Relaxed structures: Fm-3m CaSe(100) on R-3m KTbS2(10-14)

2 cells of CaSe(100) on 1 of KTbS2(10-14), with [011] along [1-210]; the film is strained by +3.2% and −3.5% in the plane and +0.1% along its normal. The learned potential PET-MAD placed the film on the substrate, for up to three pairs of terminations. DFT then relaxed up to 6 Å on each side of the interface, with the rest of the substrate held and the rest of the film rigid, and the same atoms of each slab alone.

The interface (14 Ca, 7 K, 14 S, 14 Se and 7 Tb atoms), relaxed in r2SCAN+rVV10:
56
Lattice="4.0382 0 0 0 8.6423 0 0 0 51.84" pbc="T T F"
K 0.005 5.933 6.681
S 2.022 8.427 6.676
S 2.021 3.438 7.025
Tb 0 1.52 7.056
S 0 1.644 9.699
Tb 2.018 3.558 9.773
K 2.021 7.818 9.773
S 4.038 5.407 9.952
S 2.019 3.533 12.547
K 0 1.095 12.725
Tb 0 5.416 12.725
S 2.019 7.299 12.903
S 0 5.42 15.492
K 2.019 2.982 15.669
Tb 2.019 7.303 15.669
S 0 0.543 15.847
S 2.019 7.307 18.436
Tb 0 0.547 18.614
K 0 4.868 18.614
S 2.019 2.43 18.792
S 0.002 0.54 21.36
K 2.026 6.727 21.524
Tb 2.021 2.417 21.571
S 0.002 4.283 21.725
S 2.021 2.43 24.39
K 0.004 8.609 24.372
Tb 0.002 4.368 24.485
S 2.021 6.193 24.593
Ca 2.022 2.083 27.366
Se 0.003 4.256 27.38
Ca 2.022 6.477 27.394
Se 0.003 8.614 27.469
Se 2.023 2.13 30.344
Ca 0.004 4.273 30.364
Se 2.023 6.424 30.351
Ca 0.003 8.603 30.366
Ca 2.023 2.117 33.307
Se 0.004 4.277 33.307
Ca 2.023 6.438 33.307
Se 0.004 8.599 33.307
Se 2.023 2.117 36.271
Ca 0.004 4.277 36.271
Se 2.023 6.438 36.271
Ca 0.004 8.599 36.271
Ca 2.023 2.117 39.236
Se 0.004 4.277 39.236
Ca 2.023 6.438 39.236
Se 0.004 8.599 39.236
Se 2.022 2.116 42.169
Ca 0.005 4.277 42.213
Se 2.022 6.437 42.169
Ca 0.005 8.598 42.213
Ca 2.025 2.115 45.063
Ca 2.025 6.437 45.063
Se 0.005 4.276 45.177
Se 0.005 8.598 45.177

The strained slab of Fm-3m CaSe(100) alone (14 Ca and 14 Se atoms), relaxed in r2SCAN+rVV10:
28
Lattice="4.0382 0 0 0 8.6423 0 0 0 32" pbc="T T F"
Se 0.005 4.281 7.095
Se 0.003 8.601 7.093
Ca 2.023 2.12 7.209
Ca 2.026 6.442 7.21
Se 2.022 2.119 10.101
Ca 0.005 4.279 10.057
Se 2.022 6.442 10.102
Ca 0.004 8.6 10.061
Ca 2.024 2.121 13.036
Se 0.005 4.281 13.036
Ca 2.024 6.442 13.036
Se 0.005 8.603 13.036
Se 2.024 2.121 16.001
Ca 0.005 4.281 16.001
Se 2.024 6.442 16.001
Ca 0.005 8.603 16.001
Ca 2.024 2.121 18.965
Se 0.005 4.281 18.965
Ca 2.024 6.442 18.965
Se 0.005 8.603 18.965
Se 2.023 2.12 21.898
Ca 0.007 4.281 21.942
Se 2.023 6.441 21.898
Ca 0.007 8.602 21.942
Ca 2.026 2.119 24.792
Ca 2.026 6.441 24.792
Se 0.006 4.28 24.907
Se 0.006 8.601 24.907
